Relaxed point defects in ZrSn3O8 (Pmmm)

Each is one defect in a periodic cell, named by the atoms that it adds and removes. Nearby atoms may have rearranged, and its site needn't be the most stable one. Unless it was free, the lattice is the bulk crystal's, which may come from another functional.

One O vacancy (O63Sn24Zr8, charge +2), loosely relaxed in r2SCAN:
95
Lattice="-6.7752 0 6.4269 -6.7752 0 -6.4269 0 -13.5575 0" pbc="T T T"
Sn -6.773 -9.931 -4.82
O -6.772 -7.976 -4.82
O -6.774 -5.431 -4.822
Sn -6.772 -3.395 -4.82
O -6.771 -1.259 -4.817
O -8.069 -10.247 -3.267
O -5.477 -10.249 -3.268
O -8.802 -13.493 -3.23
O -4.745 -13.494 -3.229
O -8.838 -6.769 -3.211
O -4.707 -6.768 -3.211
Sn -6.772 -6.724 -3.195
Sn -10.16 -3.412 -3.213
O -8.075 -3.332 -3.203
O -5.469 -3.334 -3.203
Zr -6.774 -0.241 -3.035
Zr -10.161 -13.533 -1.606
Zr -3.388 -13.533 -1.605
O -6.775 -12.26 -1.644
O -10.161 -11.438 -1.606
O -3.386 -11.437 -1.607
Sn -6.773 -10.177 -1.615
O -10.162 -8.838 -1.607
O -3.386 -8.839 -1.607
O -6.771 -8.11 -1.636
Sn -10.16 -6.775 -1.607
Sn -3.385 -6.775 -1.607
O -6.774 -5.489 -1.585
O -10.158 -4.713 -1.607
O -3.382 -4.713 -1.606
Sn -6.772 -3.474 -1.582
O -10.161 -2.079 -1.608
O -3.384 -2.079 -1.608
O -6.773 -1.406 -1.495
O -11.522 -13.492 0.015
O -8.852 -13.544 -0.002
Zr -6.774 -13.511 0.049
O -4.696 -13.538 -0.002
O -2.025 -13.498 0.015
O -8.081 -10.169 -0.009
O -5.465 -10.171 -0.009
Sn -10.145 -10.135 0.004
Sn -3.401 -10.136 0.005
O -11.482 -6.769 -0.002
O -8.842 -6.793 -0.001
Sn -6.772 -6.808 0.006
O -4.701 -6.792 -0.001
O -2.063 -6.771 -0.002
Sn -10.158 -3.41 -0.001
O -8.091 -3.419 0.007
O -5.452 -3.42 0.006
Sn -3.384 -3.41 -0.001
O -12.245 -3.329 -0.011
O -1.298 -3.326 -0.011
O -12.253 -10.246 0.053
O -1.293 -10.246 0.054
Zr -10.162 -13.551 1.605
Zr -3.386 -13.551 1.605
O -6.775 -12.184 1.602
O -10.131 -11.447 1.606
O -3.415 -11.447 1.606
Sn -6.773 -10.128 1.607
O -10.195 -8.83 1.607
O -3.355 -8.831 1.607
O -6.771 -8.102 1.607
Sn -10.16 -6.767 1.607
Sn -3.385 -6.767 1.607
O -6.773 -5.49 1.606
O -10.19 -4.713 1.606
O -3.35 -4.713 1.606
Sn -6.771 -3.421 1.606
O -10.17 -2.091 1.607
O -3.375 -2.091 1.607
O -6.771 -1.328 1.607
O -8.853 -13.538 3.216
Zr -6.774 -13.504 3.159
O -4.695 -13.539 3.215
O -8.08 -10.174 3.222
O -5.466 -10.175 3.222
Sn -10.144 -10.136 3.208
Sn -3.401 -10.136 3.209
O -8.842 -6.792 3.213
Sn -6.772 -6.808 3.207
O -4.702 -6.791 3.214
Sn -10.158 -3.411 3.214
O -8.09 -3.421 3.206
O -5.453 -3.423 3.206
O -6.771 -1.404 4.703
Sn -6.773 -10.179 4.828
O -6.772 -8.111 4.847
O -6.774 -5.49 4.799
Sn -6.772 -3.475 4.795
O -6.775 -12.265 4.86
Zr -6.774 -0.245 6.254
Sn -6.772 -6.727 6.407

One Zr vacancy (O64Sn24Zr7, charge -4), relaxed in r2SCAN:
95
Lattice="-6.7752 0 6.4269 -6.7752 0 -6.4269 0 -13.5575 0" pbc="T T T"
Sn -6.774 -10.142 -4.818
O -6.774 -8.068 -4.815
O -6.774 -5.489 -4.815
Sn -6.773 -3.414 -4.818
O -6.771 -12.071 -4.643
O -6.771 -1.485 -4.643
Zr -6.775 0.001 -3.389
O -8.108 -10.011 -3.189
O -5.44 -10.01 -3.188
O -8.845 -6.778 -3.21
Sn -6.774 -6.778 -3.199
O -4.703 -6.778 -3.21
O -8.107 -3.545 -3.189
O -5.439 -3.547 -3.189
Sn -10.16 -3.432 -3.214
O -8.858 0 -3.175
O -4.689 0.001 -3.173
O -6.776 -12.191 -1.588
O -10.175 -11.411 -1.612
O -3.374 -11.411 -1.612
Sn -6.774 -10.183 -1.61
O -10.17 -8.806 -1.6
O -3.379 -8.806 -1.599
O -6.774 -8.082 -1.594
Sn -10.164 -6.778 -1.605
Sn -3.384 -6.778 -1.605
O -6.775 -5.475 -1.594
O -10.168 -4.751 -1.6
O -3.377 -4.751 -1.599
Sn -6.773 -3.374 -1.61
O -10.174 -2.145 -1.612
O -3.372 -2.146 -1.612
O -6.773 -1.366 -1.588
Zr -10.275 0 -1.577
Zr -3.271 0 -1.576
O -11.444 -13.556 -0.002
Sn -10.175 -10.139 -0.001
O -8.102 -10.091 0
O -5.446 -10.091 -0.001
Sn -3.373 -10.139 -0.001
O -12.228 -10.033 -0.001
O -1.32 -10.035 0
O -11.484 -6.778 -0.001
O -8.848 -6.778 -0.001
Sn -6.774 -6.778 -0.001
O -4.7 -6.778 0
O -2.064 -6.778 -0.001
O -12.227 -3.522 -0.001
O -8.101 -3.466 0
O -5.446 -3.466 -0.001
O -1.319 -3.522 0
Sn -10.174 -3.417 -0.001
Sn -3.372 -3.417 -0.001
O -8.855 -0.001 0
Zr -6.775 0 -0.001
O -4.695 0.001 -0.002
O -2.104 0.001 0
O -6.775 -12.191 1.587
O -10.176 -11.411 1.611
O -3.374 -11.411 1.611
Sn -6.774 -10.183 1.609
O -10.169 -8.806 1.599
O -3.379 -8.806 1.598
O -6.774 -8.082 1.593
Sn -10.164 -6.778 1.605
Sn -3.384 -6.778 1.605
O -6.774 -5.474 1.593
O -10.168 -4.751 1.598
O -3.378 -4.751 1.598
Sn -6.773 -3.374 1.61
O -10.174 -2.146 1.611
O -3.373 -2.146 1.61
O -6.773 -1.366 1.587
Zr -10.279 0 1.575
Zr -3.274 0 1.574
Sn -10.161 -10.125 3.213
Sn -3.386 -10.124 3.213
O -8.108 -10.011 3.188
O -5.44 -10.01 3.188
O -8.845 -6.778 3.209
Sn -6.774 -6.778 3.197
O -4.703 -6.778 3.209
O -8.108 -3.547 3.188
O -5.439 -3.546 3.188
Sn -10.16 -3.432 3.213
O -8.859 0.001 3.173
O -4.69 0.001 3.173
Zr -6.774 0.001 3.388
O -6.773 -12.072 4.642
O -6.775 -1.485 4.641
Sn -6.774 -10.142 4.818
O -6.774 -8.068 4.813
O -6.774 -5.489 4.813
Sn -6.773 -3.415 4.817
Sn -6.774 -6.778 6.426

One Zr vacancy (O64Sn24Zr7, charge -3, atomic moments summing to 0.8 μB), loosely relaxed in r2SCAN:
95
Lattice="-6.7752 0 6.4269 -6.7752 0 -6.4269 0 -13.5575 0" pbc="T T T"
Sn -6.774 -10.115 -4.824
O -6.774 -8.062 -4.814
O -6.775 -5.495 -4.814
Sn -6.773 -3.441 -4.825
O -6.778 -12.075 -4.658
O -6.776 -1.481 -4.658
Zr -6.775 0.001 -3.356
O -4.698 -13.556 -3.184
O -8.101 -10.041 -3.199
O -5.447 -10.041 -3.199
O -8.844 -6.779 -3.211
Sn -6.774 -6.778 -3.194
O -4.704 -6.778 -3.211
O -8.1 -3.513 -3.2
O -5.446 -3.517 -3.199
O -8.85 -0.001 -3.182
O -6.775 -12.197 -1.599
O -10.172 -11.415 -1.611
O -3.376 -11.414 -1.612
Sn -6.774 -10.18 -1.609
O -10.167 -8.811 -1.603
O -3.384 -8.81 -1.603
O -6.773 -8.087 -1.596
Sn -10.163 -6.778 -1.606
Sn -3.385 -6.778 -1.606
O -6.775 -5.47 -1.596
O -10.164 -4.746 -1.603
O -3.381 -4.746 -1.603
Sn -6.773 -3.376 -1.609
O -10.172 -2.142 -1.612
O -3.376 -2.142 -1.611
O -6.772 -1.36 -1.599
Zr -10.27 0 -1.574
Zr -3.279 0 -1.575
O -4.698 -13.556 -0.001
Sn -10.169 -10.14 -0.001
O -8.098 -10.104 -0.001
O -5.451 -10.105 -0.001
Sn -3.379 -10.14 -0.001
O -12.229 -10.047 0
O -1.319 -10.047 0
O -11.484 -6.778 -0.001
O -8.847 -6.779 -0.001
Sn -6.774 -6.778 -0.001
O -4.701 -6.778 -0.001
O -2.065 -6.779 -0.001
O -12.228 -3.509 0
O -8.097 -3.452 -0.001
O -5.45 -3.453 -0.001
O -1.318 -3.508 0
Sn -10.168 -3.417 -0.001
Sn -3.378 -3.417 -0.001
O -11.442 0.001 0.001
O -8.85 -0.001 -0.001
Zr -6.774 0 0
O -2.106 0 -0.001
O -6.776 -12.197 1.598
O -10.172 -11.414 1.61
O -3.376 -11.415 1.61
Sn -6.774 -10.181 1.608
O -10.167 -8.81 1.601
O -3.384 -8.811 1.602
O -6.773 -8.087 1.594
Sn -10.163 -6.778 1.605
Sn -3.385 -6.778 1.605
O -6.775 -5.47 1.594
O -10.164 -4.746 1.601
O -3.381 -4.746 1.602
Sn -6.774 -3.376 1.607
O -10.172 -2.142 1.61
O -3.376 -2.142 1.609
O -6.773 -1.36 1.598
Zr -10.268 0 1.574
Zr -3.279 0.001 1.573
O -4.698 -13.556 3.18
Sn -10.161 -10.13 3.213
Sn -3.386 -10.131 3.213
O -8.101 -10.04 3.199
O -5.447 -10.043 3.199
O -8.844 -6.779 3.209
Sn -6.774 -6.778 3.192
O -4.704 -6.778 3.21
O -8.1 -3.516 3.198
O -5.446 -3.516 3.198
Sn -10.16 -3.427 3.213
Sn -3.386 -3.426 3.213
O -8.849 0 3.182
Zr -6.773 0 3.356
O -6.77 -12.077 4.661
O -6.769 -1.48 4.66
Sn -6.774 -10.116 4.824
O -6.773 -8.062 4.812
O -6.775 -5.494 4.812
Sn -6.774 -3.44 4.824
Sn -6.774 -6.778 6.426

One Sn vacancy (O64Sn23Zr8, charge -4), loosely relaxed in r2SCAN:
95
Lattice="-6.7752 0 6.4269 -6.7752 0 -6.4269 0 -13.5575 0" pbc="T T T"
O -6.767 -1.372 -4.858
O -6.792 -12.255 -4.785
Sn -6.724 -10.146 -4.842
O -6.781 -8.052 -4.817
O -6.771 -5.449 -4.829
Sn -6.77 -3.406 -4.827
O -8.068 -10.134 -3.26
Sn -10.163 -10.086 -3.155
O -5.483 -10.133 -3.172
Sn -6.773 -6.762 -3.217
O -8.828 -6.678 -3.244
O -4.72 -6.678 -3.187
Sn -10.161 -3.411 -3.213
O -8.085 -3.407 -3.22
O -5.462 -3.406 -3.211
O -8.832 -0.147 -3.245
O -4.719 -0.148 -3.186
Zr -6.775 -0.046 -3.216
O -10.167 -11.608 -1.898
O -10.163 -8.747 -1.728
Zr -10.163 -13.476 -1.609
Zr -3.388 -13.512 -1.621
O -6.758 -12.255 -1.647
O -3.388 -11.453 -1.609
Sn -6.826 -10.145 -1.589
O -3.388 -8.806 -1.599
O -6.766 -8.052 -1.616
Sn -10.161 -6.812 -1.607
Sn -3.386 -6.775 -1.61
O -6.777 -5.448 -1.604
O -10.161 -4.738 -1.62
O -3.386 -4.714 -1.602
Sn -6.777 -3.406 -1.604
O -10.162 -2.142 -1.605
O -3.387 -2.116 -1.597
O -6.781 -1.372 -1.573
Zr -13.535 -13.513 -0.002
Zr -6.79 -13.513 -0.002
O -12.315 -10.199 -0.002
O -8.01 -10.198 -0.003
O -5.412 -10.158 -0.002
O -1.362 -10.158 -0.003
Sn -3.387 -10.136 -0.003
Sn -13.526 -6.778 -0.003
Sn -6.796 -6.778 -0.004
O -11.485 -6.696 -0.002
O -8.837 -6.696 -0.002
O -4.712 -6.742 -0.002
O -2.06 -6.742 -0.002
O -12.233 -3.433 -0.002
Sn -10.161 -3.442 -0.002
O -8.09 -3.434 -0.002
O -5.457 -3.425 -0.002
Sn -3.386 -3.407 -0.003
O -1.315 -3.426 -0.002
O -11.489 -0.04 -0.001
O -8.836 -0.04 -0.003
O -4.706 -0.026 -0.002
O -2.069 -0.027 -0.003
Zr -10.162 -13.476 1.605
Zr -3.387 -13.512 1.616
O -6.76 -12.255 1.642
O -3.386 -11.453 1.605
Sn -6.827 -10.146 1.584
O -3.388 -8.806 1.594
O -6.766 -8.052 1.609
Sn -10.161 -6.811 1.603
Sn -3.386 -6.776 1.606
O -6.778 -5.449 1.598
O -10.161 -4.738 1.615
O -3.385 -4.714 1.596
Sn -6.778 -3.406 1.6
O -10.161 -2.141 1.6
O -3.386 -2.116 1.592
O -6.782 -1.372 1.568
O -10.16 -8.748 1.725
O -10.164 -11.609 1.894
Sn -10.163 -10.088 3.151
O -5.483 -10.133 3.166
Sn -6.773 -6.762 3.21
O -8.828 -6.678 3.241
O -4.719 -6.677 3.183
Sn -10.161 -3.411 3.207
O -8.085 -3.407 3.217
O -5.463 -3.407 3.206
O -8.832 -0.147 3.242
O -4.719 -0.148 3.18
Zr -6.775 -0.046 3.211
O -8.067 -10.134 3.256
O -6.791 -12.256 4.78
Sn -6.723 -10.146 4.837
O -6.78 -8.052 4.811
O -6.771 -5.449 4.823
Sn -6.77 -3.406 4.823
O -6.766 -1.372 4.854

One Sn vacancy (O64Sn23Zr8, charge -3, atomic moments summing to 0.8 μB), loosely relaxed in r2SCAN:
95
Lattice="-6.7752 0 6.4269 -6.7752 0 -6.4269 0 -13.5575 0" pbc="T T T"
O -6.767 -1.363 -4.854
O -6.785 -12.234 -4.792
Sn -6.74 -10.141 -4.832
O -6.775 -8.059 -4.824
O -6.776 -5.455 -4.823
Sn -6.771 -3.404 -4.826
Sn -10.163 -10.107 -3.162
O -8.074 -10.116 -3.245
O -5.476 -10.117 -3.186
Sn -6.774 -6.769 -3.216
O -8.834 -6.716 -3.233
O -4.716 -6.713 -3.197
Sn -10.161 -3.405 -3.213
O -8.085 -3.405 -3.22
O -5.462 -3.406 -3.211
O -8.831 -0.132 -3.245
O -4.718 -0.132 -3.186
Zr -6.774 -0.039 -3.216
O -10.166 -11.599 -1.883
O -10.162 -8.768 -1.683
Zr -10.162 -13.476 -1.607
Zr -3.387 -13.526 -1.619
O -6.765 -12.234 -1.641
O -3.386 -11.451 -1.604
Sn -6.81 -10.141 -1.599
O -3.388 -8.816 -1.603
O -6.771 -8.058 -1.608
Sn -10.163 -6.791 -1.605
Sn -3.387 -6.779 -1.609
O -6.775 -5.455 -1.609
O -10.161 -4.732 -1.617
O -3.385 -4.722 -1.609
Sn -6.777 -3.404 -1.605
O -10.163 -2.133 -1.608
O -3.388 -2.119 -1.595
O -6.779 -1.363 -1.578
Zr -13.536 -13.522 -0.003
Zr -6.789 -13.521 -0.003
O -12.294 -10.201 -0.003
O -8.031 -10.2 -0.002
O -5.428 -10.158 -0.002
O -1.345 -10.158 -0.003
Sn -3.387 -10.14 -0.003
Sn -13.536 -6.77 -0.003
Sn -6.788 -6.77 -0.003
O -4.709 -6.752 -0.002
O -2.064 -6.753 -0.002
O -11.486 -6.711 -0.002
O -8.839 -6.712 -0.001
O -12.234 -3.435 -0.002
Sn -10.161 -3.424 -0.003
O -8.089 -3.434 -0.002
O -5.458 -3.429 -0.002
Sn -3.386 -3.417 -0.003
O -1.315 -3.428 -0.002
O -11.49 -0.033 -0.002
O -8.835 -0.035 -0.003
O -4.707 -0.018 -0.002
O -2.067 -0.021 -0.003
Zr -10.162 -13.475 1.601
Zr -3.387 -13.526 1.614
O -6.766 -12.235 1.636
O -3.385 -11.451 1.6
Sn -6.81 -10.141 1.594
O -3.388 -8.817 1.599
O -6.772 -8.058 1.603
Sn -10.162 -6.791 1.602
Sn -3.387 -6.78 1.606
O -6.776 -5.454 1.604
O -10.16 -4.732 1.612
O -3.385 -4.722 1.603
Sn -6.777 -3.404 1.6
O -10.162 -2.133 1.602
O -3.387 -2.119 1.589
O -6.78 -1.363 1.572
O -10.167 -8.766 1.681
O -10.164 -11.598 1.879
Sn -10.162 -10.107 3.159
O -8.074 -10.115 3.24
O -5.476 -10.116 3.181
Sn -6.774 -6.769 3.211
O -8.833 -6.715 3.23
O -4.715 -6.713 3.194
Sn -10.161 -3.405 3.207
O -8.085 -3.405 3.216
O -5.463 -3.406 3.207
O -8.831 -0.132 3.241
O -4.718 -0.132 3.18
Zr -6.774 -0.04 3.211
O -6.785 -12.234 4.786
Sn -6.741 -10.141 4.826
O -6.775 -8.058 4.818
O -6.775 -5.455 4.818
Sn -6.771 -3.404 4.822
O -6.766 -1.363 4.849

One interstitial O atom (O65Sn24Zr8, charge -2), loosely relaxed in r2SCAN:
97
Lattice="-6.7752 0 6.4269 -6.7752 0 -6.4269 0 -13.5575 0" pbc="T T T"
Zr -6.745 -13.479 -6.354
O -7.872 -12.363 -4.826
O -5.611 -12.405 -4.829
Sn -6.773 -10.372 -4.828
O -6.759 -8.143 -4.831
O -6.76 -5.486 -4.83
Sn -6.756 -3.411 -4.829
O -6.761 -1.376 -4.831
Zr -6.747 -13.481 -3.305
O -8.084 -10.109 -3.216
O -5.448 -10.127 -3.225
O -8.832 -6.777 -3.222
Sn -6.757 -6.808 -3.245
O -4.685 -6.772 -3.224
Sn -10.133 -3.388 -3.233
O -8.067 -3.443 -3.224
O -5.441 -3.441 -3.225
O -8.808 -0.289 -3.101
O -4.696 -0.304 -3.089
O -6.759 -12.177 -1.645
O -10.15 -11.422 -1.617
O -3.376 -11.421 -1.618
Sn -6.763 -10.122 -1.619
O -10.156 -8.803 -1.613
O -3.382 -8.802 -1.619
O -6.755 -8.067 -1.615
Sn -10.147 -6.752 -1.614
Sn -3.372 -6.751 -1.616
O -6.758 -5.467 -1.631
O -10.142 -4.72 -1.618
O -3.367 -4.72 -1.617
Sn -6.755 -3.378 -1.619
O -10.137 -2.147 -1.618
O -3.361 -2.146 -1.615
O -6.756 -1.327 -1.594
Zr -10.138 -0.019 -1.619
Zr -3.365 -0.017 -1.614
O -11.469 -0.302 -0.144
O -2.032 -0.282 -0.133
O -8.868 -13.48 0.041
Zr -6.754 -13.539 -0.015
O -4.644 -13.486 0.039
O -12.223 -10.13 -0.005
Sn -10.135 -10.109 -0.01
O -8.07 -10.086 -0.021
O -5.456 -10.087 -0.02
Sn -3.391 -10.105 -0.013
O -1.309 -10.112 -0.014
Sn -13.531 -6.807 0.009
O -11.459 -6.771 -0.007
O -8.826 -6.767 -0.008
O -4.688 -6.762 -0.008
O -2.056 -6.776 -0.009
Sn -6.755 -6.749 -0.015
O -12.216 -3.443 -0.007
Sn -10.146 -3.39 -0.002
O -8.069 -3.42 -0.006
O -5.437 -3.418 -0.006
Sn -3.357 -3.389 -0.001
O -1.291 -3.445 -0.007
Zr -10.401 -13.456 1.598
Zr -3.111 -13.448 1.597
O -6.758 -12.17 1.599
O -9.987 -11.379 1.598
O -3.529 -11.376 1.596
Sn -6.764 -10.134 1.599
O -10.149 -8.801 1.596
O -3.382 -8.799 1.596
O -6.758 -8.06 1.596
Sn -10.147 -6.761 1.599
Sn -3.37 -6.76 1.598
O -6.758 -5.453 1.597
O -10.138 -4.718 1.597
O -3.368 -4.717 1.597
Sn -6.755 -3.381 1.598
O -10.152 -2.088 1.596
O -3.355 -2.085 1.596
O -6.755 -1.33 1.597
O -8.865 -13.485 3.156
Zr -6.755 -13.541 3.21
O -4.64 -13.484 3.153
Sn -10.135 -10.107 3.204
O -8.07 -10.083 3.218
O -5.455 -10.084 3.218
Sn -3.391 -10.104 3.205
O -8.826 -6.769 3.205
O -4.687 -6.764 3.204
Sn -6.754 -6.75 3.208
Sn -10.147 -3.388 3.194
O -8.07 -3.417 3.201
O -5.437 -3.415 3.202
O -6.758 -12.177 4.839
Sn -6.763 -10.122 4.817
O -6.755 -8.067 4.808
O -6.758 -5.466 4.823
Sn -6.756 -3.378 4.815
O -6.754 -1.327 4.792

One interstitial O atom (O65Sn24Zr8, charge -1, atomic moments summing to 0.9 μB), loosely relaxed in r2SCAN:
97
Lattice="-6.7752 0 6.4269 -6.7752 0 -6.4269 0 -13.5575 0" pbc="T T T"
Zr -6.749 -13.489 -6.385
O -7.719 -12.25 -4.83
O -5.741 -12.316 -4.83
Sn -6.765 -10.207 -4.829
O -6.756 -8.098 -4.83
O -6.759 -5.469 -4.83
Sn -6.759 -3.398 -4.828
O -6.762 -1.346 -4.829
Zr -6.75 -13.489 -3.274
Sn -10.149 -10.123 -3.222
O -8.075 -10.082 -3.208
O -5.445 -10.105 -3.216
O -8.83 -6.779 -3.222
Sn -6.756 -6.779 -3.231
O -4.686 -6.775 -3.223
Sn -10.139 -3.415 -3.227
O -8.072 -3.423 -3.226
O -5.44 -3.419 -3.226
O -8.828 -0.207 -3.155
O -4.681 -0.233 -3.129
O -6.762 -12.179 -1.638
O -10.146 -11.444 -1.616
O -3.371 -11.443 -1.618
Sn -6.759 -10.116 -1.611
O -10.154 -8.821 -1.615
O -3.379 -8.821 -1.619
O -6.753 -8.062 -1.61
Sn -10.148 -6.77 -1.614
Sn -3.372 -6.77 -1.616
O -6.759 -5.457 -1.621
O -10.144 -4.73 -1.616
O -3.368 -4.729 -1.618
Sn -6.758 -3.38 -1.621
O -10.137 -2.141 -1.62
O -3.362 -2.141 -1.614
O -6.763 -1.319 -1.616
Zr -10.134 -0.025 -1.619
Zr -3.359 -0.023 -1.614
O -11.456 -0.232 -0.105
O -2.052 -0.208 -0.078
O -8.854 -13.522 0.031
Zr -6.761 -13.545 -0.014
O -4.667 -13.525 0.022
O -12.22 -10.105 -0.014
Sn -10.139 -10.124 -0.011
O -8.072 -10.117 -0.012
O -5.443 -10.122 -0.011
Sn -3.374 -10.122 -0.013
O -1.3 -10.082 -0.023
Sn -13.531 -6.779 -0.004
O -11.46 -6.775 -0.007
O -8.828 -6.775 -0.007
Sn -6.755 -6.755 -0.01
O -4.686 -6.771 -0.008
O -2.055 -6.779 -0.009
O -12.216 -3.419 -0.004
Sn -10.144 -3.411 -0.007
O -8.071 -3.406 -0.009
O -5.441 -3.405 -0.009
Sn -3.364 -3.414 -0.007
O -1.297 -3.423 -0.004
Zr -10.294 -13.531 1.596
Zr -3.253 -13.539 1.597
O -6.758 -12.188 1.598
O -10.072 -11.426 1.597
O -3.424 -11.428 1.596
Sn -6.76 -10.139 1.599
O -10.144 -8.821 1.597
O -3.381 -8.821 1.597
O -6.756 -8.07 1.597
Sn -10.147 -6.772 1.599
Sn -3.371 -6.774 1.598
O -6.758 -5.454 1.597
O -10.139 -4.725 1.597
O -3.37 -4.727 1.597
Sn -6.758 -3.389 1.599
O -10.137 -2.105 1.596
O -3.382 -2.11 1.597
O -6.756 -1.332 1.598
O -8.854 -13.524 3.162
Zr -6.761 -13.545 3.21
O -4.667 -13.524 3.171
Sn -10.139 -10.123 3.203
O -8.072 -10.116 3.209
O -5.442 -10.122 3.208
O -8.828 -6.775 3.204
Sn -6.755 -6.755 3.203
O -4.686 -6.771 3.204
Sn -10.144 -3.41 3.2
O -8.071 -3.406 3.205
O -5.441 -3.405 3.207
O -6.764 -12.179 4.833
Sn -6.758 -10.116 4.807
O -6.753 -8.063 4.803
O -6.759 -5.457 4.815
Sn -6.759 -3.38 4.818
O -6.762 -1.32 4.811

One interstitial Zr atom (O64Sn24Zr9, charge +4), loosely relaxed in r2SCAN:
97
Lattice="-6.7752 0 6.4269 -6.7752 0 -6.4269 0 -13.5575 0" pbc="T T T"
O -6.907 -12.271 -4.942
O -6.811 -5.471 -4.868
O -6.83 -8.017 -4.775
Sn -6.756 -3.464 -4.797
Sn -7.121 -9.964 -4.739
O -6.794 -1.405 -4.682
O -4.624 -13.345 -3.562
O -5.522 -10.312 -3.399
O -8.81 -13.466 -3.162
Zr -6.754 -13.524 -3.19
Sn -3.409 -10.146 -3.194
O -8.851 -6.736 -3.204
Sn -6.785 -6.696 -3.183
O -4.713 -6.717 -3.216
O -5.431 -3.499 -3.214
Sn -3.372 -3.508 -3.186
O -8.066 -3.437 -3.192
O -8.182 -10.281 -3.07
Zr -3.621 -13.518 -1.672
O -10.255 -8.803 -1.69
O -6.727 -8.119 -1.656
O -3.467 -2.059 -1.679
O -6.611 -1.322 -1.678
O -6.602 -12.235 -1.57
O -3.518 -11.428 -1.591
Sn -6.663 -10.171 -1.614
O -3.465 -8.834 -1.635
Sn -3.401 -6.77 -1.597
Sn -10.19 -6.739 -1.63
O -10.185 -4.713 -1.612
Sn -6.74 -3.416 -1.604
O -10.17 -2.112 -1.644
Zr -10.161 -0.076 -1.638
O -6.779 -5.47 -1.549
O -3.339 -4.708 -1.534
O -10.391 -11.444 -1.345
O -1.237 -3.023 -0.057
Zr -0.282 -0.623 -0.086
O -8.787 -0.002 -0.115
O -2.144 -0.036 -0.133
O -8.002 -10.126 -0.042
O -5.457 -10.126 0.044
Sn -3.443 -10.084 0.014
O -1.388 -10.126 -0.025
Sn -9.95 -9.849 -0.036
O -8.871 -6.922 -0.021
O -2.072 -6.855 -0.01
O -11.487 -6.827 0.004
Sn -6.778 -6.834 0.002
O -4.707 -6.822 0.014
Sn -10.155 -3.431 -0.029
O -12.23 -3.309 -0.008
O -8.086 -3.304 -0.028
O -5.461 -3.27 0.03
Sn -3.375 -3.325 -0.011
Zr -6.714 -0.097 0.02
O -12.31 -10.045 0.104
O -11.437 -0.213 0.094
O -4.691 -0.004 0.083
Zr -11.896 -11.958 0.683
O -6.868 -12.211 1.549
O -10.098 -11.441 1.495
O -3.283 -4.695 1.534
Zr -3.302 -13.53 1.597
O -3.358 -11.437 1.609
Sn -6.788 -10.156 1.616
O -6.797 -8.125 1.639
Sn -10.166 -6.752 1.614
Sn -3.38 -6.764 1.603
O -6.827 -5.481 1.564
O -10.145 -4.725 1.567
Sn -6.805 -3.402 1.602
O -10.084 -2.169 1.641
O -3.327 -2.059 1.63
O -3.343 -8.85 1.671
O -10.126 -8.824 1.669
O -7.023 -1.251 1.72
Zr -9.641 -0.261 1.687
O -5.425 -3.461 3.14
O -4.655 -13.473 3.166
O -8.117 -10.31 3.245
Sn -3.487 -10.201 3.246
O -8.861 -6.764 3.224
Sn -6.793 -6.758 3.189
O -4.721 -6.732 3.19
O -8.087 -3.479 3.217
Sn -3.355 -3.452 3.174
Zr -6.677 -13.336 3.275
O -5.527 -10.355 3.253
O -8.778 -13.433 3.441
O -6.657 -1.408 4.581
Sn -6.706 -3.478 4.748
Sn -6.828 -10.14 4.844
O -6.764 -8.111 4.792
O -6.777 -5.492 4.833
O -6.522 -12.302 5.176
Sn -6.783 -6.798 6.407
